Relaxed surfaces of BaK3Mn6Ga2As8 (P-3m1)

Miller indices refer to the conventional cell with roughly a = 8.4 Å, c = 7.8 Å. A slab's termination, or an adsorbate's site, needn't be the most stable one. Unless it was free, the lattice is the bulk crystal's, which may come from another functional.

A (10-10) slab (32 As, 4 Ba, 8 Ga, 12 K and 24 Mn atoms), relaxed in r2SCAN:
80
Lattice="11.6345 0 0 0.7548 11.5366 0 0 0 30.269" pbc="T T F"
K 4.67 4.638 7.76
K 10.865 10.406 7.76
As 10.164 1.833 9.08
As 4.724 7.602 9.08
As 1.722 4.635 9.2
As 7.917 10.403 9.2
Mn 5.512 0.601 9.555
Mn 11.706 6.369 9.555
Ga 8.596 3.502 9.662
Ga 3.156 9.27 9.662
As 6.315 2.862 10.242
As 0.875 8.63 10.242
Mn 8.173 0.859 10.297
Mn 11.302 3.728 10.295
As 9.43 5.681 10.284
Mn 2.734 6.627 10.297
Mn 5.862 9.496 10.295
As 3.99 11.449 10.284
K 0.161 0.155 11.486
Ba 3.227 2.98 11.505
K 6.356 5.923 11.486
Ba 9.422 8.749 11.505
As 8.682 0.346 12.742
Mn 6.93 2.211 12.725
Mn 10.058 5.084 12.731
As 3.242 6.115 12.742
Mn 1.49 7.979 12.725
Mn 4.618 10.852 12.731
As 11.792 3.212 12.753
As 6.353 8.981 12.753
As 4.836 1.349 13.929
Ga 9.746 2.315 13.933
As 8.015 4.174 13.946
Mn 1.137 5.255 13.914
As 11.031 7.117 13.929
Ga 4.306 8.083 13.933
As 2.575 9.943 13.946
Mn 7.332 11.023 13.914
K 4.84 4.462 15.121
K 11.035 10.23 15.121
K 1.749 1.568 15.152
K 7.944 7.336 15.152
Ga 5.383 0.831 16.339
As 10.288 1.793 16.341
As 1.671 4.737 16.322
Ga 11.578 6.599 16.339
As 4.848 7.561 16.341
As 7.866 10.506 16.322
Mn 8.554 3.663 16.358
Mn 3.114 9.431 16.358
Mn 8.175 0.949 17.527
As 6.435 2.817 17.507
As 9.545 5.691 17.537
Mn 2.735 6.718 17.527
As 0.995 8.585 17.507
As 4.105 11.459 17.537
Mn 11.278 3.808 17.558
Mn 5.838 9.577 17.558
Ba 0.209 0.115 18.774
K 3.372 3.029 18.779
Ba 6.404 5.884 18.774
K 9.567 8.797 18.779
As 8.778 0.334 19.985
Mn 6.964 2.336 19.97
As 0.305 3.199 20.031
Mn 10.074 5.192 19.979
As 3.338 6.102 19.985
Mn 1.524 8.105 19.97
As 6.499 8.967 20.031
Mn 4.635 10.96 19.979
Ga 1.109 5.432 20.613
Ga 7.304 11.2 20.613
Mn 9.626 2.552 20.718
Mn 4.186 8.32 20.718
As 8.008 4.316 21.071
As 2.568 10.084 21.071
As 5.001 1.35 21.194
As 11.195 7.119 21.194
K 2.031 1.488 22.504
K 8.226 7.256 22.504

A (10-10) slab (32 As, 4 Ba, 8 Ga, 12 K and 24 Mn atoms), relaxed in r2SCAN with the first 28 atoms held:
80
Lattice="11.6345 0 0 0.7548 11.5366 0 0 0 29.0782" pbc="T T F"
Mn 9.533 2.273 12.709
As 7.807 4.144 12.74
Ga 1.074 5.103 12.736
Mn 4.093 8.042 12.709
As 2.368 9.912 12.74
Ga 7.268 10.872 12.736
As 4.795 1.201 12.753
As 10.99 6.969 12.753
K 1.617 1.488 13.944
K 4.714 4.372 13.944
K 7.811 7.256 13.944
K 10.909 10.14 13.944
As 10.073 1.775 15.135
As 1.621 4.6 15.147
As 4.633 7.543 15.135
As 7.815 10.369 15.147
Mn 5.335 0.702 15.178
Ga 8.354 3.641 15.151
Mn 11.53 6.471 15.178
Ga 2.914 9.409 15.151
Mn 11.142 3.746 16.333
Mn 5.702 9.515 16.333
Mn 8.042 0.868 16.35
As 6.326 2.747 16.358
As 9.406 5.631 16.35
Mn 2.603 6.636 16.35
As 0.887 8.516 16.358
As 3.966 11.399 16.35
As 1.423 4.654 7.944
As 7.617 10.422 7.944
As 10.039 1.695 8.114
As 4.599 7.463 8.114
Mn 8.393 3.455 8.28
Mn 2.953 9.223 8.28
Ga 5.305 0.561 8.485
Ga 11.5 6.329 8.485
Mn 8.005 0.782 9.131
Mn 11.084 3.668 9.137
As 9.281 5.62 9.126
Mn 2.565 6.55 9.131
Mn 5.645 9.436 9.137
As 3.841 11.389 9.126
As 6.176 2.717 9.152
As 0.736 8.485 9.152
Ba 0.023 0.032 10.233
K 3.085 2.938 10.153
Ba 6.218 5.801 10.233
K 9.28 8.707 10.153
As 8.557 0.221 11.538
As 11.664 3.127 11.548
Mn 9.913 4.995 11.537
As 3.117 5.989 11.538
As 6.224 8.896 11.548
Mn 4.473 10.764 11.537
Mn 6.833 2.108 11.552
Mn 1.393 7.876 11.552
K 0.113 0.066 17.515
Ba 3.229 2.934 17.492
K 6.308 5.834 17.515
Ba 9.424 8.703 17.492
Mn 6.804 2.238 18.813
Mn 9.901 5.128 18.803
Mn 1.365 8.006 18.813
Mn 4.461 10.897 18.803
As 8.657 0.258 18.898
As 11.747 3.139 18.883
As 3.217 6.027 18.898
As 6.307 8.907 18.883
Ga 9.51 2.446 19.566
Ga 4.07 8.214 19.566
Mn 0.919 5.379 19.659
Mn 7.114 11.148 19.659
As 4.722 1.366 20.018
As 10.916 7.134 20.018
As 7.942 4.13 20.152
As 2.502 9.898 20.152
K 1.78 1.38 21.221
K 4.925 4.297 21.224
K 7.974 7.148 21.221
K 11.119 10.066 21.224

A (01-11) slab (16 As, 2 Ba, 4 Ga, 6 K and 12 Mn atoms), relaxed in r2SCAN:
40
Lattice="8.301 0 0 -4.1505 10.869 0 0 0 26.5626" pbc="T T F"
K 2.098 8.009 7.842
Mn 2.026 4.422 8.606
Mn 6.254 4.439 8.585
As 4.147 5.651 8.556
As -0.023 5.836 8.617
As 2.069 2.424 9.995
As 6.223 2.412 9.956
Ga 4.148 3.768 10.428
Mn -0.012 3.885 10.425
K -0.019 10.806 10.568
Ba -4.116 10.855 10.666
Mn 4.173 6.839 10.822
Ga -0.015 6.945 10.858
As -2.08 8.327 11.211
As 2.091 8.332 11.193
As 4.16 5.038 12.65
As 0.002 5.152 12.653
Mn -2.091 6.532 13.015
Mn 2.101 6.52 13.011
K 2.077 2.53 13.296
K 6.227 2.515 13.266
Mn -2.091 9.382 13.548
Mn 2.101 9.394 13.552
As 0.009 0.008 13.912
As 0.002 10.762 13.91
As -2.08 7.587 15.351
As 2.091 7.582 15.37
Ga -0.016 8.969 15.704
Mn 4.174 9.076 15.74
Ba 4.185 5.059 15.896
K -0.019 5.108 15.995
Mn 4.138 1.16 16.137
Ga -0.003 1.278 16.134
As 2.072 2.633 16.606
As 6.219 2.622 16.568
As -0.023 10.078 17.945
Mn 2.104 0.607 17.978
Mn 6.176 0.623 17.956
As 4.147 10.264 18.007
K 2.1 7.905 18.721

A (11-21) slab (32 As, 4 Ba, 8 Ga, 12 K and 24 Mn atoms, net moment 0.1 μB), relaxed in r2SCAN with the first 42 atoms held:
80
Lattice="11.6345 0 0 -2.2065 11.3488 0 0 0 32.0708" pbc="T T F"
K 7.193 3.69 12.358
Ba 0.272 9.365 12.358
Mn 0.377 1.286 12.745
Mn 5.081 6.969 12.769
As 4.099 4.633 13.14
As 8.814 10.307 13.139
As 0.25 6.194 13.41
As 7.274 0.488 13.462
Ga 10.833 3.897 13.755
Mn 3.998 9.553 13.795
K 4.095 1.468 14.197
K 8.809 7.142 14.197
Mn 1.986 4.732 14.598
Ga 6.786 10.388 14.639
As 0.917 2.448 14.931
As 5.734 8.091 14.984
As 8.805 3.977 15.254
As 1.885 9.652 15.254
Mn 7.814 1.65 15.649
Mn 0.903 7.316 15.625
Ba 5.712 4.92 16.035
K -1.209 10.595 16.035
Mn 10.521 2.524 16.446
Mn 3.61 8.191 16.422
As 9.539 0.189 16.817
As 2.619 5.863 16.817
As 5.69 1.75 17.087
As -1.127 7.392 17.139
Ga 2.432 10.801 17.432
Mn 9.438 5.109 17.473
K 2.615 2.698 17.874
K 7.329 8.372 17.874
Mn 7.426 0.287 18.275
Ga 0.591 5.944 18.316
As 4.15 9.353 18.609
As -0.461 3.646 18.661
As 7.325 5.207 18.931
As 0.404 10.882 18.931
Mn 6.343 2.872 19.302
Mn -0.587 8.554 19.326
Ba 11.152 0.476 19.713
K 4.231 6.15 19.713
As 0.292 1.327 7.783
Mn 8.755 10.457 8.439
K 1.887 7.808 8.506
Ba 9.157 2.18 8.59
Mn 1.71 0.011 9.272
As -1.164 8.971 9.411
As 6.481 10.568 9.575
As 1.909 4.839 9.677
Mn 0.773 2.581 9.974
K 10.378 5.883 10.469
Ga 5.584 8.497 10.497
K 5.689 0.179 10.579
Mn 8.353 9.102 10.897
Ga 3.118 3.532 11.212
As 7.128 6.835 11.153
As 2.589 1.154 11.313
As 10.283 2.736 11.513
As 3.35 8.432 11.5
Mn 9.299 0.37 11.898
Mn 2.33 6.09 11.903
Mn 9.082 3.678 20.079
Mn 2.145 9.383 20.133
As 8.084 1.39 20.503
As 1.175 7.059 20.47
As 8.857 8.664 20.742
As 4.269 2.921 20.785
Ga 8.449 6.282 20.783
Mn 3.178 0.666 21.133
Ga 5.843 1.243 21.431
Mn -0.821 7.107 21.946
K 5.901 9.729 21.938
K 1.258 4.002 22.173
As 9.665 4.849 22.198
As 2.853 10.506 22.32
As 1.164 0.659 22.564
Mn -1.668 9.639 22.73
Mn 0.718 10.531 23.519
As 0.038 8.236 23.883

A (10-11) slab (16 As, 2 Ba, 4 Ga, 6 K and 12 Mn atoms, net moment 1.6 μB), relaxed in r2SCAN with the first 14 atoms held:
40
Lattice="8.301 0 0 -4.1505 10.7906 0 0 0 27.169" pbc="T T F"
Ga 4.15 6.314 12.033
Mn 0 6.35 12.122
Mn -2.062 8.497 12.34
Mn 2.062 8.497 12.34
As 4.15 4.112 13.32
As 0 4.167 13.427
K 0 0.783 13.585
Ba 4.15 0.783 13.585
As 4.15 8.189 13.742
As 0 8.243 13.849
Mn 2.089 3.859 14.829
Mn 6.212 3.859 14.829
Mn 4.15 6.006 15.047
Ga 0 6.042 15.136
As 4.15 9.13 8.036
As 0 8.483 8.245
Mn -2.119 8.609 9.365
Mn 2.119 8.609 9.365
Mn 0 10.351 9.855
Ga 4.15 10.467 9.964
As -2.075 6.548 10.694
As 2.075 6.548 10.694
K 2.033 3.383 10.752
K 6.268 3.383 10.752
As 2.088 0.023 11.16
As 6.213 0.023 11.16
As 2.084 1.526 16.025
As 6.217 1.526 16.025
K -2.12 8.999 16.123
K 2.12 8.999 16.123
As -2.037 5.752 16.611
As 2.037 5.752 16.611
Ga 0 1.666 17.261
Mn 4.15 1.716 17.388
Mn 2.051 3.42 17.894
Mn 6.25 3.42 17.894
Ba 4.15 6.117 18.84
K 0 5.938 19.154
As 0 2.785 19.312
As 4.15 3.161 19.317
